Relaxed structures from a DFT study of these cases:
- H2 adsorbed on amorphous Al2O3 with 7.2 OH per nm², carrying the product of O-H* + Ru(PhEt)(Et-chd) → O-Ru(PhEt)(Et-chd·H)*
- the reaction Ru(PhEt)(Et-chd·H)* + H2 → Ru(Et-chd·H)(H2)* + PhEt (with further changes of bonds) on amorphous Al2O3 with 7.2 OH per nm², carrying the product of O-H* + Ru(PhEt)(Et-chd) → O-Ru(PhEt)(Et-chd·H)*
- the reaction Ru(PhEt)(Et-chd·H)* + H2 → RuH(PhEt)(Et-chd·H)* + H* (with that H on an atom that held the fragment) on amorphous Al2O3 with 7.2 OH per nm², carrying the product of O-H* + Ru(PhEt)(Et-chd) → O-Ru(PhEt)(Et-chd·H)*
- the reaction Ru(PhEt)(Et-chd·H)* + H2 → RuH(PhEt)* + Et-chd·H2 on amorphous Al2O3 with 7.2 OH per nm², carrying the product of O-H* + Ru(PhEt)(Et-chd) → O-Ru(PhEt)(Et-chd·H)*

They can include metastable forms and reference structures, such as a clean host or a free molecule. Learned potentials proposed many of the starting structures, and made any amorphous part.

A slab (Al36C8H28O61Ru), relaxed in r2SCAN+rVV10 with the first 52 atoms held:
134
Lattice="10.3634 0 0 -0.0736 10.699 0 0 0 32.5" pbc="T T F"
H 0.559 4.656 6
H 9.607 0.713 6.199
H 5.632 10.403 6.731
O 0.467 5.129 6.829
O 9.748 10.666 6.761
H 9.216 6.821 7.071
O 5.081 10.394 7.52
H 5.85 3.325 7.611
H 1.074 0.032 7.696
O 8.667 6.339 7.703
O 9.895 2.857 7.856
O 7.309 9.059 7.923
O 7.394 1.112 8.008
O 5.21 2.731 8.013
O 2.407 3.369 8.13
Al 9.449 4.684 8.081
Al 1.776 5.05 8.104
O 2.843 6.349 8.106
Al 8.641 10.293 8.097
O 1.708 0.529 8.281
Al 1.059 2.227 8.485
Al 5.694 1.061 8.626
O 7.882 4.029 8.639
O 9.609 8.793 8.656
Al 8.473 2.212 8.85
Al 5.698 9.097 8.78
Al 8.071 7.672 8.858
O 3.776 9.044 9.201
Al 3.864 3.176 9.336
O 0.419 4.942 9.326
O 9.387 0.712 9.424
Al 3.141 7.388 9.432
O 4.031 1.361 9.509
O 6.329 7.542 9.528
Al 2.936 10.63 9.5
O 5.972 10.427 9.972
Al 6.879 4.149 10.114
O 0.801 2.328 10.245
O 5.134 4.168 10.174
Al 10.305 8.272 10.16
O 1.593 7.613 10.329
O 9.011 7.104 10.36
O 7.605 2.534 10.503
O 2.728 4.054 10.619
Al 0.226 0.58 10.739
O 4.096 6.629 10.674
Al 0.954 4.024 10.781
O 1.936 10.629 10.955
O 7.274 5.504 11.122
Al 5.875 6.843 11.183
O 9.971 9.604 11.252
Al 4.009 4.947 11.604
Al 5.901 10.118 11.644
Al 8.888 5.931 11.695
O 10.05 4.567 11.932
Al 8.02 1.817 12.087
Al 1.99 7.271 12.083
O 9.739 1.313 12.196
O 6.392 8.451 12.206
O 4.408 10.521 12.51
O 6.903 0.543 12.59
O 2.486 5.66 12.581
O 5.236 5.98 12.624
O 0.274 7.433 12.672
Al 2.566 10.406 12.685
O 4.527 3.564 12.755
Al 10.099 9.136 12.9
O 2.731 8.547 13.058
O 7.629 3.138 13.153
O 2.362 1.41 13.343
O 8.621 5.921 13.515
O 0.879 10.24 13.54
Al 0.412 1.235 13.692
Al 3.521 2.597 13.847
Al 6.019 3.344 13.768
Al 9.685 4.339 13.799
Al 7.084 8.521 13.89
Al 5.372 0.238 14.047
O 8.835 8.615 13.983
O 0.411 2.966 14.124
Al 2.282 5.367 14.327
Al 5.137 6.157 14.327
Al 9.965 7.026 14.445
O 5.105 1.915 14.496
H 1.288 3.27 14.542
O 0.553 5.504 14.552
O 2.708 3.776 14.823
O 6.506 7.154 14.818
O 6.659 10.013 14.824
O 9.417 1.02 14.9
O 6.048 4.723 14.909
O 3.507 6.604 14.891
Al 2.834 8.355 14.915
O 3.925 9.958 14.922
Al 7.65 5.596 15.081
O 0.972 8.032 15.181
O 8.648 4.089 15.325
Al 8.137 0.064 15.654
H 3.874 10.083 15.886
Al 9.064 2.496 16.028
O 8.865 6.7 15.952
H 1.035 8.034 16.15
H 8.541 7.518 16.359
O 7.779 1.431 16.715
O 2.832 8.612 16.703
H 9.695 9.527 16.781
O 8.736 9.589 16.844
H 0.536 3.531 16.995
H 5.543 8.791 17.009
O 0.007 2.745 17.134
H 5.302 0.54 17.237
H 3.26 7.955 17.25
H 6.886 8.112 17.903
C 5.939 8.648 18.017
H 5.852 2.514 18.172
C 5.324 0.423 18.326
H 4.725 6.86 18.319
H 9.899 0.799 18.403
H 4.304 0.157 18.63
Ru 8.273 0.214 18.563
C 6.198 9.991 18.66
H 9.467 1.448 18.754
C 4.98 7.785 18.844
C 5.77 1.756 18.952
H 4.059 8.325 19.072
H 9.122 9.995 19.445
C 7.097 1.635 19.666
H 5.026 2.118 19.672
H 5.433 7.498 19.794
H 7.567 2.572 19.948
C 6.866 9.955 19.908
H 7.149 9.019 20.373
C 7.395 0.499 20.456
H 8.01 0.528 21.345

A slab (Al36C8H28O61Ru), relaxed in r2SCAN+rVV10 with the first 52 atoms held:
134
Lattice="10.3634 0 0 -0.0736 10.699 0 0 0 32.5" pbc="T T F"
H 0.559 4.656 6
H 9.607 0.713 6.198
H 5.632 10.403 6.731
O 0.467 5.129 6.828
O 9.748 10.666 6.761
H 9.216 6.821 7.071
O 5.081 10.394 7.52
H 5.85 3.325 7.611
H 1.074 0.032 7.696
O 8.667 6.339 7.703
O 9.895 2.857 7.856
O 7.309 9.059 7.923
O 7.394 1.112 8.008
O 5.21 2.731 8.013
O 2.407 3.369 8.13
Al 9.449 4.684 8.081
Al 1.776 5.05 8.104
O 2.843 6.349 8.106
Al 8.641 10.293 8.097
O 1.708 0.529 8.281
Al 1.059 2.227 8.485
Al 5.694 1.061 8.626
O 7.882 4.029 8.639
O 9.609 8.793 8.656
Al 8.473 2.212 8.85
Al 5.698 9.097 8.78
Al 8.071 7.672 8.858
O 3.776 9.044 9.201
Al 3.864 3.176 9.336
O 0.419 4.942 9.326
O 9.387 0.712 9.424
Al 3.141 7.388 9.432
O 4.031 1.361 9.509
O 6.329 7.542 9.528
Al 2.936 10.63 9.5
O 5.972 10.427 9.972
Al 6.879 4.149 10.114
O 0.801 2.328 10.245
O 5.134 4.168 10.174
Al 10.305 8.272 10.16
O 1.593 7.613 10.329
O 9.011 7.104 10.36
O 7.605 2.534 10.503
O 2.728 4.054 10.619
Al 0.226 0.58 10.739
O 4.096 6.629 10.674
Al 0.954 4.024 10.781
O 1.936 10.629 10.955
O 7.274 5.504 11.122
Al 5.875 6.843 11.183
O 9.971 9.604 11.252
Al 4.009 4.947 11.604
Al 5.901 10.118 11.644
Al 8.888 5.931 11.696
O 10.05 4.567 11.932
Al 8.02 1.817 12.087
Al 1.99 7.271 12.083
O 9.739 1.313 12.196
O 6.392 8.451 12.206
O 4.407 10.521 12.511
O 6.903 0.543 12.59
O 2.486 5.66 12.581
O 5.235 5.98 12.624
O 0.274 7.432 12.672
Al 2.566 10.406 12.685
O 4.527 3.564 12.756
Al 10.098 9.136 12.9
O 2.73 8.547 13.058
O 7.629 3.138 13.153
O 2.362 1.409 13.343
O 8.621 5.92 13.516
O 0.879 10.24 13.541
Al 0.412 1.235 13.691
Al 3.521 2.596 13.847
Al 6.019 3.344 13.768
Al 9.684 4.338 13.799
Al 7.084 8.521 13.89
Al 5.373 0.238 14.047
O 8.834 8.614 13.983
O 0.411 2.966 14.123
Al 2.281 5.367 14.327
Al 5.137 6.156 14.327
Al 9.965 7.026 14.445
O 5.105 1.915 14.496
H 1.288 3.27 14.542
O 0.553 5.504 14.552
O 2.708 3.775 14.823
O 6.506 7.154 14.818
O 6.659 10.013 14.825
O 9.414 1.022 14.898
O 6.048 4.723 14.91
O 3.507 6.603 14.891
Al 2.835 8.355 14.915
O 3.926 9.957 14.923
Al 7.649 5.596 15.081
O 0.972 8.032 15.182
O 8.648 4.089 15.326
Al 8.137 0.064 15.654
H 3.875 10.081 15.886
Al 9.063 2.495 16.029
O 8.865 6.7 15.952
H 1.037 8.028 16.151
H 8.543 7.519 16.358
O 7.781 1.43 16.718
O 2.834 8.61 16.703
H 9.703 9.527 16.77
O 8.745 9.59 16.841
H 0.54 3.528 16.991
H 5.554 8.789 16.999
O 0.008 2.743 17.132
H 5.301 0.533 17.247
H 3.264 7.953 17.248
H 6.9 8.107 17.887
C 5.951 8.64 18.006
H 5.852 2.503 18.192
C 5.328 0.41 18.334
H 4.743 6.846 18.292
H 9.907 0.792 18.419
H 4.311 0.139 18.643
Ru 8.279 0.208 18.564
C 6.208 9.978 18.659
H 9.469 1.445 18.753
C 4.996 7.767 18.827
C 5.773 1.741 18.967
H 4.074 8.303 19.061
H 9.128 9.989 19.443
C 7.101 1.619 19.679
H 5.03 2.096 19.691
H 5.45 7.472 19.774
C 6.878 9.937 19.905
H 7.569 2.556 19.965
H 7.165 9 20.365
C 7.404 0.478 20.461
H 8.022 0.504 21.348

A slab (Al36C16H38O61Ru), relaxed in r2SCAN+rVV10 with the first 52 atoms held:
152
Lattice="10.3634 0 0 -0.0736 10.699 0 0 0 32.5" pbc="T T F"
H 0.559 4.656 6
H 9.607 0.713 6.199
H 5.632 10.403 6.731
O 0.467 5.129 6.829
O 9.748 10.666 6.761
H 9.216 6.821 7.071
O 5.081 10.394 7.52
H 5.85 3.325 7.611
H 1.074 0.032 7.696
O 8.667 6.339 7.703
O 9.895 2.857 7.856
O 7.309 9.059 7.923
O 7.394 1.112 8.008
O 5.21 2.731 8.013
O 2.407 3.369 8.13
Al 9.449 4.684 8.081
Al 1.776 5.05 8.104
O 2.843 6.349 8.106
Al 8.641 10.293 8.097
O 1.708 0.529 8.281
Al 1.059 2.227 8.485
Al 5.694 1.061 8.626
O 7.882 4.029 8.639
O 9.609 8.793 8.656
Al 8.473 2.212 8.85
Al 5.698 9.097 8.78
Al 8.071 7.672 8.858
O 3.776 9.044 9.201
Al 3.864 3.176 9.336
O 0.419 4.942 9.326
O 9.387 0.712 9.424
Al 3.141 7.388 9.432
O 4.031 1.361 9.509
O 6.329 7.542 9.528
Al 2.936 10.63 9.5
O 5.972 10.427 9.972
Al 6.879 4.149 10.114
O 0.801 2.328 10.245
O 5.134 4.168 10.174
Al 10.305 8.272 10.16
O 1.593 7.613 10.329
O 9.011 7.104 10.36
O 7.605 2.534 10.503
O 2.728 4.054 10.619
Al 0.226 0.58 10.739
O 4.096 6.629 10.674
Al 0.954 4.024 10.781
O 1.936 10.629 10.955
O 7.274 5.504 11.122
Al 5.875 6.843 11.183
O 9.971 9.604 11.252
Al 4.009 4.947 11.604
Al 5.88 10.12 11.643
Al 8.896 5.932 11.7
O 10.055 4.539 11.955
Al 8.013 1.81 12.086
Al 1.989 7.265 12.083
O 9.746 1.337 12.2
O 6.365 8.452 12.201
O 4.386 10.535 12.509
O 6.885 0.549 12.575
O 2.481 5.65 12.576
O 5.231 5.973 12.622
O 0.262 7.405 12.647
Al 2.552 10.397 12.687
O 4.504 3.565 12.761
Al 10.097 9.112 12.897
O 2.725 8.535 13.07
O 7.627 3.115 13.181
O 2.306 1.426 13.328
O 8.606 5.907 13.509
O 0.875 10.223 13.532
Al 0.391 1.204 13.7
Al 3.492 2.587 13.835
Al 6.003 3.342 13.765
Al 9.666 4.344 13.811
Al 7.062 8.523 13.886
O 8.813 8.586 13.945
Al 5.357 0.238 14.049
Al 2.265 5.353 14.319
Al 5.117 6.16 14.324
O 0.301 2.905 14.357
Al 9.94 7.023 14.446
O 5.076 1.918 14.491
O 0.541 5.502 14.533
H 1.238 3.244 14.669
O 2.632 3.74 14.809
O 6.483 7.153 14.81
O 6.635 10.013 14.806
O 9.375 0.909 14.873
O 6.032 4.724 14.9
O 3.478 6.582 14.893
Al 2.822 8.347 14.946
O 3.901 9.975 14.919
Al 7.628 5.621 15.085
O 0.95 8.043 15.163
O 8.628 4.112 15.338
Al 8.057 10.653 15.721
Al 9.073 2.463 15.842
O 8.85 6.705 15.94
H 3.92 10.066 15.888
H 0.708 8.508 15.974
H 8.587 7.575 16.323
O 7.782 1.442 16.642
O 2.949 8.654 16.71
O 8.6 9.297 16.69
H 5.803 3.149 16.78
H 5.533 0.886 17.159
H 0.808 5.595 17.215
O 10.005 2.548 17.334
H 2.887 7.903 17.301
H 0.105 3.351 17.578
H 8.729 9.506 17.62
H 1.38 5.391 17.651
C 5.724 2.939 17.843
C 5.413 1.45 18.086
H 4.91 3.575 18.223
H 7.493 4.241 18.264
H 4.369 1.329 18.407
H 0.63 9.419 18.477
Ru 8.29 1.67 18.64
C 6.993 3.322 18.571
H 6.404 9.558 18.554
H 2.179 0.681 18.674
H 3.986 9.804 18.91
C 0.277 10.282 19.035
C 1.199 0.711 19.134
C 6.33 0.909 19.179
H 2.444 3.012 19.228
C 6.081 10.125 19.437
H 8.863 9.303 19.715
C 9.428 10.229 19.687
C 0.762 1.831 19.783
H 1.057 3.941 19.8
C 4.641 9.721 19.778
C 7.14 2.889 19.918
C 1.641 3.029 19.97
H 4.603 8.683 20.116
C 9.788 1.862 20.312
H 6.728 9.817 20.264
C 9.004 0.666 20.396
C 6.161 1.844 20.38
H 5.133 2.219 20.529
H 7.697 3.494 20.627
H 4.231 10.346 20.578
H 9.553 2.689 20.972
H 8.26 0.528 21.167
H 6.472 1.387 21.323
C 2.244 3.082 21.378
H 2.881 3.96 21.496
H 2.848 2.192 21.566
H 1.463 3.122 22.139

A slab (Al36C16H38O61Ru), relaxed in r2SCAN+rVV10 with the first 52 atoms held:
152
Lattice="10.3634 0 0 -0.0736 10.699 0 0 0 32.5" pbc="T T F"
H 0.559 4.656 6
H 9.607 0.713 6.199
H 5.632 10.403 6.731
O 0.467 5.129 6.829
O 9.748 10.666 6.761
H 9.216 6.821 7.071
O 5.081 10.394 7.52
H 5.85 3.325 7.611
H 1.074 0.032 7.696
O 8.667 6.339 7.703
O 9.895 2.857 7.856
O 7.309 9.059 7.923
O 7.394 1.112 8.008
O 5.21 2.731 8.013
O 2.407 3.369 8.13
Al 9.449 4.684 8.081
Al 1.776 5.05 8.104
O 2.843 6.349 8.106
Al 8.641 10.293 8.097
O 1.708 0.529 8.281
Al 1.059 2.227 8.485
Al 5.694 1.061 8.626
O 7.882 4.029 8.639
O 9.609 8.793 8.656
Al 8.473 2.212 8.85
Al 5.698 9.097 8.78
Al 8.071 7.672 8.858
O 3.776 9.044 9.201
Al 3.864 3.176 9.336
O 0.419 4.942 9.326
O 9.387 0.712 9.424
Al 3.141 7.388 9.432
O 4.031 1.361 9.509
O 6.329 7.542 9.528
Al 2.936 10.63 9.5
O 5.972 10.427 9.972
Al 6.879 4.149 10.114
O 0.801 2.328 10.245
O 5.134 4.168 10.174
Al 10.305 8.272 10.16
O 1.593 7.613 10.329
O 9.011 7.104 10.36
O 7.605 2.534 10.503
O 2.728 4.054 10.619
Al 0.226 0.58 10.739
O 4.096 6.629 10.674
Al 0.954 4.024 10.781
O 1.936 10.629 10.955
O 7.274 5.504 11.122
Al 5.875 6.843 11.183
O 9.971 9.604 11.252
Al 4.009 4.947 11.604
Al 5.878 10.119 11.643
Al 8.895 5.934 11.7
O 10.057 4.543 11.955
Al 8.01 1.809 12.087
Al 1.99 7.266 12.085
O 9.744 1.338 12.194
O 6.364 8.453 12.203
O 4.385 10.536 12.511
O 6.884 0.546 12.576
O 2.481 5.649 12.578
O 5.231 5.973 12.621
O 0.264 7.406 12.65
Al 2.552 10.397 12.688
O 4.499 3.567 12.765
Al 10.096 9.112 12.897
O 2.727 8.535 13.073
O 7.618 3.113 13.177
O 2.305 1.427 13.328
O 8.609 5.911 13.508
O 0.876 10.223 13.529
Al 0.39 1.203 13.693
Al 3.489 2.587 13.84
Al 5.998 3.343 13.767
Al 9.673 4.354 13.81
Al 7.063 8.529 13.888
O 8.814 8.585 13.945
Al 5.36 0.239 14.051
O 0.299 2.907 14.346
Al 2.267 5.353 14.32
Al 5.117 6.163 14.324
O 5.074 1.918 14.495
O 0.545 5.506 14.542
Al 9.942 7.027 14.452
H 1.235 3.242 14.666
O 2.627 3.739 14.817
O 6.484 7.156 14.807
O 6.638 10.018 14.813
O 9.366 0.907 14.852
O 6.03 4.727 14.901
O 3.478 6.583 14.895
O 3.906 9.974 14.922
Al 2.823 8.348 14.951
Al 7.627 5.622 15.081
O 0.951 8.047 15.168
O 8.628 4.113 15.327
Al 8.061 10.661 15.729
Al 9.08 2.463 15.814
O 8.843 6.709 15.941
H 3.927 10.062 15.891
H 0.708 8.508 15.982
H 8.574 7.581 16.316
O 7.809 1.453 16.652
O 2.953 8.656 16.714
O 8.609 9.301 16.688
H 5.851 3.182 16.823
H 5.587 0.927 17.251
O 10.059 2.526 17.273
H 2.88 7.911 17.311
H 0.182 3.314 17.519
H 8.765 9.506 17.614
C 5.807 2.992 17.892
H 2.052 3.9 18.003
C 5.505 1.508 18.172
H 7.583 4.305 18.24
H 5.005 3.633 18.287
H 9.941 6.986 18.282
H 0.734 9.557 18.354
H 4.473 1.394 18.534
H 2.344 0.753 18.646
Ru 8.405 1.737 18.629
C 7.098 3.387 18.573
H 6.538 9.627 18.64
H 10.238 7.26 18.908
C 0.402 10.407 18.941
C 1.757 4.224 19.005
H 0.737 4.619 18.973
H 4.124 9.856 19.022
C 1.352 0.812 19.077
C 6.458 0.983 19.242
H 2.414 5.049 19.287
C 6.222 10.201 19.521
C 9.571 10.349 19.627
H 9.005 9.424 19.664
C 0.947 1.923 19.76
C 7.287 2.974 19.92
C 4.79 9.788 19.884
H 2.909 2.701 19.991
C 1.881 3.073 20.01
H 4.766 8.753 20.233
C 9.958 1.977 20.261
H 6.884 9.908 20.342
C 9.176 0.777 20.368
C 6.328 1.934 20.435
H 5.305 2.306 20.622
H 7.866 3.591 20.601
H 4.384 10.418 20.68
H 9.735 2.798 20.932
H 1.701 3.461 21.018
H 8.463 0.633 21.167
H 6.678 1.492 21.37

A slab (Al36C16H36O61Ru), relaxed in r2SCAN+rVV10 with the first 52 atoms held:
150
Lattice="10.3634 0 0 -0.0736 10.699 0 0 0 32.5" pbc="T T F"
H 0.559 4.656 6
H 9.607 0.713 6.199
H 5.632 10.403 6.731
O 0.467 5.129 6.829
O 9.748 10.666 6.761
H 9.216 6.821 7.071
O 5.081 10.394 7.52
H 5.85 3.325 7.611
H 1.074 0.032 7.696
O 8.667 6.339 7.703
O 9.895 2.857 7.856
O 7.309 9.059 7.923
O 7.394 1.112 8.008
O 5.21 2.731 8.013
O 2.407 3.369 8.13
Al 9.449 4.684 8.081
Al 1.776 5.05 8.104
O 2.843 6.349 8.106
Al 8.641 10.293 8.097
O 1.708 0.529 8.281
Al 1.059 2.227 8.485
Al 5.694 1.061 8.626
O 7.882 4.029 8.639
O 9.609 8.793 8.656
Al 8.473 2.212 8.85
Al 5.698 9.097 8.78
Al 8.071 7.672 8.858
O 3.776 9.044 9.201
Al 3.864 3.176 9.336
O 0.419 4.942 9.326
O 9.387 0.712 9.424
Al 3.141 7.388 9.432
O 4.031 1.361 9.509
O 6.329 7.542 9.528
Al 2.936 10.63 9.5
O 5.972 10.427 9.972
Al 6.879 4.149 10.114
O 0.801 2.328 10.245
O 5.134 4.168 10.174
Al 10.305 8.272 10.16
O 1.593 7.613 10.329
O 9.011 7.104 10.36
O 7.605 2.534 10.503
O 2.728 4.054 10.619
Al 0.226 0.58 10.739
O 4.096 6.629 10.674
Al 0.954 4.024 10.781
O 1.936 10.629 10.955
O 7.274 5.504 11.122
Al 5.875 6.843 11.183
O 9.971 9.604 11.252
Al 4.009 4.947 11.604
Al 5.886 10.113 11.644
Al 8.889 5.933 11.697
O 10.044 4.562 11.923
Al 8.014 1.81 12.087
Al 1.997 7.266 12.08
O 9.724 1.291 12.205
O 6.38 8.463 12.235
O 4.399 10.533 12.51
O 6.88 0.548 12.595
O 2.489 5.653 12.575
O 5.241 5.974 12.618
O 4.517 3.565 12.749
O 0.286 7.415 12.665
Al 2.561 10.404 12.691
Al 10.095 9.116 12.891
O 2.731 8.545 13.059
O 7.649 3.147 13.15
O 2.349 1.395 13.363
O 8.614 5.896 13.515
O 0.863 10.221 13.556
Al 0.368 1.2 13.717
Al 6.024 3.361 13.737
Al 3.518 2.584 13.839
Al 9.649 4.32 13.785
Al 7.09 8.56 13.935
O 8.835 8.56 13.939
Al 5.407 0.249 14.034
O 0.375 2.942 14.101
Al 2.276 5.354 14.316
Al 5.15 6.169 14.318
Al 9.968 7.01 14.439
O 5.118 1.928 14.472
H 1.264 3.249 14.485
O 0.546 5.478 14.537
O 2.684 3.754 14.819
O 6.502 7.171 14.834
O 9.366 1.01 14.949
O 6.063 4.733 14.888
O 3.512 6.58 14.878
Al 2.859 8.339 14.913
O 3.964 9.934 14.915
O 6.689 10.069 14.88
Al 7.66 5.61 15.092
O 1 8.001 15.195
O 8.649 4.082 15.357
Al 8.152 0.052 15.846
O 8.873 6.702 15.95
H 3.96 10.037 15.881
Al 9.154 2.509 16.037
H 1.06 7.93 16.16
H 8.579 7.565 16.314
H 5.879 3.024 16.542
H 0.888 3.349 16.612
H 9.671 9.326 16.625
O 2.911 8.545 16.708
O 8.714 9.362 16.714
H 5.511 0.785 16.77
O 7.921 1.489 16.904
O 0.25 2.719 16.955
H 3.437 7.918 17.204
C 5.422 2.815 17.501
H 4.511 3.426 17.542
H 4.003 1.158 17.605
C 5.092 1.318 17.624
H 5.624 9.475 18.084
H 10.313 0.344 18.194
H 6.889 4.172 18.487
C 6.34 3.241 18.611
H 3.223 9.938 18.781
C 5.674 0.757 18.903
H 0.305 2.586 19.011
C 5.395 9.956 19.044
C 9.781 0.639 19.089
Ru 7.696 1.546 19.072
H 9.446 4.794 19.106
H 8.652 9.454 19.272
C 3.975 9.587 19.486
C 9.99 1.957 19.563
H 3.864 8.502 19.559
C 8.794 10.445 19.679
H 6.094 9.527 19.765
C 6.101 2.78 19.909
H 0.625 4.615 19.93
H 4.091 1.883 19.992
C 5.161 1.615 20.064
C 9.933 4.842 20.082
H 9.865 5.865 20.452
H 3.754 10.004 20.471
C 9.183 2.457 20.589
C 8.098 0.229 20.772
H 6.41 3.369 20.765
H 5.312 1.124 21.03
C 9.287 3.877 21.069
C 8.257 1.558 21.21
H 8.284 4.229 21.331
H 7.301 10.291 21.265
H 7.626 1.922 22.013
H 9.847 3.873 22.013

A slab (Al36C16H36O61Ru), relaxed in r2SCAN+rVV10 with the first 52 atoms held:
150
Lattice="10.3634 0 0 -0.0736 10.699 0 0 0 32.5" pbc="T T F"
H 0.559 4.656 6
H 9.607 0.713 6.199
H 5.632 10.403 6.731
O 0.467 5.129 6.829
O 9.748 10.666 6.761
H 9.216 6.821 7.071
O 5.081 10.394 7.52
H 5.85 3.325 7.611
H 1.074 0.032 7.696
O 8.667 6.339 7.703
O 9.895 2.857 7.856
O 7.309 9.059 7.923
O 7.394 1.112 8.008
O 5.21 2.731 8.013
O 2.407 3.369 8.13
Al 9.449 4.684 8.081
Al 1.776 5.05 8.104
O 2.843 6.349 8.106
Al 8.641 10.293 8.097
O 1.708 0.529 8.281
Al 1.059 2.227 8.485
Al 5.694 1.061 8.626
O 7.882 4.029 8.639
O 9.609 8.793 8.656
Al 8.473 2.212 8.85
Al 5.698 9.097 8.78
Al 8.071 7.672 8.858
O 3.776 9.044 9.201
Al 3.864 3.176 9.336
O 0.419 4.942 9.326
O 9.387 0.712 9.424
Al 3.141 7.388 9.432
O 4.031 1.361 9.509
O 6.329 7.542 9.528
Al 2.936 10.63 9.5
O 5.972 10.427 9.972
Al 6.879 4.149 10.114
O 0.801 2.328 10.245
O 5.134 4.168 10.174
Al 10.305 8.272 10.16
O 1.593 7.613 10.329
O 9.011 7.104 10.36
O 7.605 2.534 10.503
O 2.728 4.054 10.619
Al 0.226 0.58 10.739
O 4.096 6.629 10.674
Al 0.954 4.024 10.781
O 1.936 10.629 10.955
O 7.274 5.504 11.122
Al 5.875 6.843 11.183
O 9.971 9.604 11.252
Al 4.009 4.947 11.604
Al 5.88 10.12 11.643
Al 8.896 5.933 11.701
O 10.057 4.542 11.956
Al 8.012 1.81 12.087
Al 1.989 7.266 12.084
O 9.745 1.337 12.197
O 6.366 8.452 12.202
O 4.386 10.538 12.509
O 6.885 0.548 12.576
O 2.48 5.65 12.576
O 5.231 5.973 12.621
O 0.264 7.407 12.651
Al 2.552 10.397 12.687
O 4.503 3.566 12.763
Al 10.097 9.113 12.897
O 2.727 8.534 13.07
O 7.622 3.114 13.179
O 2.306 1.428 13.327
O 8.609 5.91 13.51
O 0.877 10.224 13.528
Al 0.392 1.204 13.696
Al 3.491 2.587 13.836
Al 6.001 3.343 13.768
Al 9.671 4.351 13.812
Al 7.063 8.527 13.888
O 8.814 8.588 13.947
Al 5.359 0.239 14.05
Al 2.266 5.354 14.318
Al 5.119 6.161 14.323
O 0.3 2.907 14.351
O 5.076 1.919 14.495
O 0.545 5.505 14.54
Al 9.942 7.026 14.453
H 1.238 3.244 14.666
O 2.629 3.74 14.809
O 6.483 7.156 14.809
O 6.637 10.017 14.809
O 9.376 0.907 14.866
O 6.032 4.726 14.901
O 3.48 6.582 14.893
Al 2.825 8.348 14.946
O 3.903 9.975 14.918
Al 7.629 5.622 15.085
O 0.955 8.048 15.164
O 8.628 4.112 15.333
Al 8.062 10.655 15.724
Al 9.081 2.464 15.83
O 8.847 6.708 15.941
H 3.926 10.057 15.888
H 0.725 8.489 15.992
H 8.582 7.576 16.326
O 7.8 1.446 16.647
O 2.953 8.652 16.711
O 8.598 9.299 16.696
H 5.839 3.18 16.812
H 5.556 0.919 17.205
O 10.04 2.556 17.304
H 2.956 7.898 17.301
H 0.128 3.368 17.535
H 8.728 9.509 17.625
C 5.78 2.974 17.877
C 5.459 1.488 18.132
H 4.98 3.617 18.273
H 7.566 4.262 18.263
H 0.668 9.423 18.433
H 4.42 1.379 18.472
H 2.222 0.685 18.575
Ru 8.345 1.683 18.637
C 7.064 3.348 18.581
H 6.443 9.588 18.597
H 4.029 9.857 18.981
C 0.33 10.289 18.993
C 1.255 0.719 19.063
H 2.52 3.003 19.119
C 6.389 0.942 19.213
C 6.133 10.161 19.481
C 0.837 1.845 19.713
H 1.131 3.953 19.651
H 8.929 9.32 19.719
C 9.495 10.244 19.672
C 4.695 9.766 19.84
C 7.231 2.918 19.926
C 1.716 3.049 19.858
H 4.655 8.727 20.176
C 9.876 1.88 20.275
H 6.79 9.854 20.301
C 9.092 0.687 20.386
C 6.249 1.886 20.412
H 5.228 2.272 20.574
H 7.804 3.522 20.624
H 4.301 10.392 20.647
H 9.66 2.713 20.935
H 8.365 0.558 21.175
C 2.315 3.158 21.264
H 2.947 4.043 21.35
H 6.57 1.431 21.352
H 2.922 2.28 21.488
H 1.533 3.226 22.022
